Relaxed structures from a DFT study of one Ag atom on free-standing monolayer 1H-MoS2 with a vacancy of one Mo and all its six S neighbours

They can include metastable forms and reference structures, such as a clean host or a free molecule. Learned potentials proposed many of the starting structures, and made any amorphous part.

A slab (Mo26S48, net moment 4 μB), relaxed in r2SCAN+rVV10:
74
Lattice="14.2758 8.2421 0 -14.2758 8.2421 0 0 0 17" pbc="T T F"
S -1.548 4.517 6.935
S 1.537 4.534 6.929
S 7.913 4.57 6.949
S -9.581 7.308 6.929
S 9.587 7.325 6.941
S -0.006 7.35 6.947
S 6.361 12.806 6.947
S -3.14 12.884 6.941
S 3.137 12.887 6.935
S -2.912 1.699 6.977
S 2.907 1.68 6.986
S -4.714 4.52 6.959
S 4.707 4.523 6.957
S -6.352 7.311 6.951
S -3.162 7.326 6.951
S 3.155 7.329 6.951
S 6.345 7.313 6.951
S -8.006 10.059 6.957
S -4.771 10.083 6.951
S -1.57 10.144 6.953
S 1.556 10.144 6.959
S 4.763 10.085 6.951
S 7.999 10.055 6.953
S 0.015 13.115 6.976
Mo 4.647 2.684 8.5
Mo -1.383 2.768 8.5
Mo 1.381 2.797 8.5
Mo -6.322 5.466 8.5
Mo -3.144 5.474 8.5
Mo -0.008 5.494 8.5
Mo 3.142 5.476 8.5
Mo 6.315 5.469 8.5
Mo 9.522 5.499 8.5
Mo -11.164 8.042 8.5
Mo 11.19 8.087 8.5
Mo -7.963 8.227 8.5
Mo -4.761 8.239 8.5
Mo 4.754 8.243 8.5
Mo 7.957 8.226 8.5
Mo -1.582 8.282 8.5
Mo 1.572 8.278 8.5
Mo 9.62 10.921 8.5
Mo -6.383 10.979 8.5
Mo -3.175 11.022 8.5
Mo 3.168 11.026 8.5
Mo 6.38 10.975 8.5
Mo -0.009 11.114 8.5
Mo 4.753 13.732 8.5
Mo -1.679 13.891 8.5
Mo 1.705 13.905 8.5
S -2.912 1.699 10.023
S 2.908 1.68 10.014
S -4.714 4.52 10.041
S 4.707 4.523 10.043
S -6.352 7.312 10.049
S -3.162 7.326 10.05
S 3.155 7.329 10.049
S 6.345 7.313 10.049
S -8.006 10.059 10.043
S -4.771 10.083 10.049
S -1.57 10.144 10.047
S 1.556 10.144 10.041
S 4.763 10.085 10.05
S 7.999 10.055 10.047
S 0.015 13.115 10.023
S -1.548 4.517 10.065
S 1.537 4.534 10.072
S 7.913 4.57 10.051
S -9.581 7.308 10.071
S 9.587 7.325 10.059
S -0.006 7.35 10.053
S 6.361 12.806 10.053
S -3.14 12.884 10.059
S 3.137 12.887 10.065

A slab (Mo26S48, net moment 2 μB), relaxed in r2SCAN+rVV10:
74
Lattice="14.2758 8.2421 0 -14.2758 8.2421 0 0 0 17" pbc="T T F"
S -1.559 4.519 6.928
S 1.526 4.536 6.921
S 7.886 4.557 6.947
S -9.61 7.309 6.927
S -6.378 7.308 6.95
S -0.02 7.348 6.947
S 9.567 7.305 6.928
S -4.791 10.071 6.95
S 6.342 12.804 6.947
S -3.181 12.867 6.921
S 3.125 12.882 6.927
S 2.893 1.679 6.992
S -4.734 4.517 6.956
S 4.692 4.526 6.953
S -3.183 7.316 6.95
S 3.143 7.328 6.95
S 6.333 7.313 6.95
S 11.359 9.907 7.009
S -8.028 10.056 6.958
S -1.59 10.13 6.953
S 1.537 10.139 6.958
S 4.742 10.083 6.95
S 7.981 10.055 6.956
S -0.024 13.111 6.992
Mo 4.633 2.695 8.5
Mo -1.371 2.8 8.5
Mo 1.36 2.817 8.5
Mo -6.34 5.465 8.5
Mo -3.166 5.463 8.5
Mo -0.017 5.495 8.5
Mo 3.131 5.476 8.5
Mo 6.297 5.467 8.5
Mo 9.493 5.482 8.5
Mo -11.185 8.037 8.5
Mo 11.15 8.001 8.5
Mo -7.99 8.22 8.5
Mo -4.784 8.231 8.5
Mo 4.74 8.242 8.5
Mo 7.945 8.224 8.5
Mo -1.602 8.27 8.5
Mo 1.56 8.274 8.5
Mo 9.597 10.925 8.5
Mo -6.402 10.968 8.5
Mo -3.193 11.006 8.5
Mo 3.146 11.024 8.5
Mo 6.357 10.973 8.5
Mo -0.034 11.097 8.5
Mo 4.734 13.733 8.5
Mo -1.776 13.87 8.5
Mo 1.706 13.882 8.5
S 2.893 1.679 10.007
S -4.734 4.517 10.043
S 4.692 4.526 10.047
S -6.378 7.308 10.05
S -3.183 7.315 10.049
S 3.143 7.328 10.05
S 6.333 7.313 10.049
S 11.359 9.907 9.991
S -8.028 10.056 10.042
S -4.791 10.071 10.05
S -1.59 10.13 10.047
S 1.537 10.139 10.042
S 4.742 10.083 10.05
S 7.981 10.055 10.043
S -0.023 13.112 10.007
S -1.559 4.519 10.072
S 1.526 4.536 10.079
S 7.886 4.557 10.053
S -9.61 7.309 10.073
S -0.02 7.348 10.053
S 9.567 7.305 10.072
S 6.342 12.804 10.052
S -3.181 12.867 10.079
S 3.125 12.882 10.073

A slab (Mo26S48, net moment 4 μB), relaxed in r2SCAN+rVV10:
74
Lattice="14.2758 8.2421 0 -14.2758 8.2421 0 0 0 17" pbc="T T F"
S -1.546 4.538 6.929
S 1.539 4.521 6.935
S -7.921 4.574 6.949
S 7.906 4.567 6.947
S -9.596 7.329 6.94
S 9.572 7.312 6.928
S -0.002 7.354 6.947
S -3.145 12.891 6.935
S 3.131 12.888 6.941
S -2.916 1.684 6.987
S 2.903 1.703 6.976
S -4.716 4.527 6.957
S 4.705 4.524 6.958
S -6.354 7.317 6.951
S -3.163 7.333 6.951
S 3.153 7.33 6.951
S 6.344 7.316 6.951
S -8.008 10.059 6.952
S -4.771 10.089 6.95
S -1.565 10.148 6.959
S 1.561 10.148 6.953
S 4.763 10.087 6.951
S 7.997 10.063 6.957
S -0.024 13.119 6.976
Mo -4.656 2.688 8.5
Mo 4.647 2.683 8.5
Mo -1.39 2.801 8.5
Mo 1.374 2.771 8.499
Mo -9.531 5.503 8.5
Mo -6.324 5.473 8.5
Mo -3.151 5.48 8.5
Mo 0 5.498 8.5
Mo 3.135 5.479 8.5
Mo 6.313 5.47 8.5
Mo 9.514 5.494 8.5
Mo 11.155 8.045 8.5
Mo -11.199 8.091 8.499
Mo -7.966 8.23 8.5
Mo -4.763 8.247 8.5
Mo 4.752 8.244 8.5
Mo 7.954 8.231 8.5
Mo -1.581 8.282 8.5
Mo 1.573 8.286 8.5
Mo -6.389 10.979 8.5
Mo -3.177 11.03 8.5
Mo 3.166 11.026 8.5
Mo 6.374 10.983 8.5
Mo 0 11.118 8.5
Mo -1.713 13.909 8.499
Mo 1.67 13.895 8.5
S -2.916 1.684 10.013
S 2.903 1.703 10.023
S -4.716 4.527 10.043
S 4.705 4.524 10.041
S -6.354 7.317 10.049
S -3.164 7.333 10.049
S 3.153 7.33 10.05
S 6.344 7.315 10.049
S -8.008 10.059 10.047
S -4.771 10.089 10.049
S -1.565 10.148 10.041
S 1.561 10.148 10.047
S 4.763 10.087 10.049
S 7.997 10.063 10.043
S -0.024 13.119 10.023
S -1.546 4.538 10.072
S 1.539 4.52 10.065
S -7.922 4.574 10.051
S 7.906 4.567 10.053
S -9.596 7.329 10.059
S 9.572 7.312 10.071
S -0.002 7.354 10.053
S -3.145 12.891 10.065
S 3.131 12.888 10.059

A slab (AgMo26S48, net moment 3 μB), relaxed in r2SCAN+rVV10:
75
Lattice="14.2758 8.2421 0 -14.2758 8.2421 0 0 0 17" pbc="T T F"
S -2.942 1.698 6.952
S 2.941 1.698 6.952
S -4.722 4.53 6.955
S -1.55 4.478 6.951
S 1.548 4.478 6.951
S 4.72 4.53 6.956
S -7.938 4.583 6.95
S 7.937 4.583 6.95
S -9.625 7.345 6.951
S -6.359 7.319 6.952
S -3.16 7.319 6.952
S -0.001 7.319 6.95
S 3.158 7.319 6.952
S 6.357 7.319 6.952
S 9.623 7.345 6.951
S -7.993 10.066 6.956
S -4.759 10.089 6.952
S -1.564 10.131 6.956
S 1.562 10.131 6.956
S 4.758 10.089 6.952
S 7.991 10.066 6.955
S -3.104 12.904 6.951
S 3.102 12.904 6.951
S -0.001 13.088 6.952
Ag -0.002 0.002 8.499
Mo -4.659 2.689 8.5
Mo -1.412 2.676 8.5
Mo 1.41 2.675 8.5
Mo 4.657 2.689 8.5
Mo -9.553 5.515 8.5
Mo -6.334 5.474 8.5
Mo -3.147 5.462 8.5
Mo -0.001 5.454 8.5
Mo 3.145 5.462 8.5
Mo 6.332 5.474 8.5
Mo 9.552 5.515 8.5
Mo -11.254 8.126 8.5
Mo 11.253 8.126 8.5
Mo -7.973 8.236 8.5
Mo -4.76 8.242 8.5
Mo 4.758 8.242 8.5
Mo 7.972 8.236 8.5
Mo -1.575 8.263 8.5
Mo 1.573 8.263 8.5
Mo -6.37 10.99 8.5
Mo -3.158 11.029 8.5
Mo 3.156 11.029 8.5
Mo 6.368 10.99 8.5
Mo -0.001 11.106 8.5
Mo -1.613 13.924 8.5
Mo 1.611 13.925 8.5
S -2.943 1.698 10.048
S 2.941 1.698 10.048
S -4.722 4.53 10.044
S -1.55 4.478 10.049
S 1.548 4.478 10.049
S 4.72 4.53 10.044
S -7.938 4.583 10.05
S 7.936 4.583 10.05
S -9.624 7.345 10.049
S -6.359 7.319 10.048
S -3.16 7.319 10.048
S -0.001 7.319 10.05
S 3.158 7.319 10.048
S 6.357 7.319 10.048
S 9.623 7.345 10.049
S -7.993 10.066 10.044
S -4.76 10.089 10.048
S -1.564 10.131 10.044
S 1.562 10.131 10.044
S 4.758 10.089 10.048
S 7.991 10.066 10.044
S -3.105 12.904 10.049
S 3.103 12.904 10.049
S -0.001 13.088 10.048

A slab (Mo26S48, net moment 4 μB), relaxed in r2SCAN+rVV10:
74
Lattice="14.2758 8.2421 0 -14.2758 8.2421 0 0 0 17" pbc="T T F"
S -1.569 4.525 6.941
S 1.528 4.525 6.941
S -7.929 4.58 6.947
S 7.887 4.58 6.947
S -9.613 7.332 6.935
S 9.572 7.332 6.935
S -0.021 7.353 6.949
S -3.178 12.892 6.929
S 3.137 12.892 6.929
S 2.906 1.679 6.977
S -4.727 4.536 6.953
S 4.686 4.536 6.953
S -6.372 7.325 6.951
S -3.18 7.339 6.951
S 3.139 7.34 6.951
S 6.331 7.324 6.951
S 11.329 9.921 6.977
S -8.026 10.072 6.959
S -4.789 10.095 6.952
S 4.748 10.095 6.951
S 7.985 10.072 6.959
S -1.583 10.153 6.957
S 1.542 10.153 6.957
S -0.021 13.133 6.986
Mo -4.668 2.699 8.5
Mo 4.627 2.699 8.501
Mo -1.427 2.755 8.5
Mo 1.387 2.756 8.5
Mo -9.535 5.509 8.5
Mo -6.334 5.479 8.5
Mo -3.164 5.487 8.5
Mo -0.021 5.494 8.5
Mo 3.123 5.487 8.5
Mo 6.293 5.479 8.5
Mo 9.494 5.509 8.5
Mo -11.211 8.062 8.5
Mo 11.17 8.062 8.5
Mo -7.985 8.235 8.5
Mo 7.943 8.235 8.5
Mo -4.781 8.252 8.5
Mo -1.598 8.287 8.5
Mo 1.557 8.287 8.5
Mo 4.74 8.253 8.5
Mo -6.403 10.991 8.5
Mo -3.191 11.031 8.5
Mo 3.149 11.031 8.5
Mo 6.361 10.991 8.5
Mo -0.021 11.124 8.5
Mo -1.75 13.896 8.5
Mo 1.709 13.896 8.5
S 2.905 1.679 10.023
S -4.727 4.536 10.048
S 4.686 4.536 10.048
S -6.373 7.324 10.05
S -3.18 7.339 10.049
S 3.139 7.34 10.049
S 6.331 7.325 10.05
S 11.329 9.921 10.023
S -8.026 10.072 10.042
S -4.789 10.094 10.049
S 4.748 10.095 10.049
S 7.985 10.072 10.042
S -1.583 10.153 10.044
S 1.542 10.153 10.043
S -0.02 13.134 10.014
S -1.569 4.524 10.059
S 1.528 4.525 10.059
S -7.929 4.58 10.053
S 7.887 4.58 10.053
S -9.613 7.332 10.065
S 9.572 7.332 10.065
S -0.021 7.353 10.051
S -3.178 12.892 10.071
S 3.136 12.892 10.071
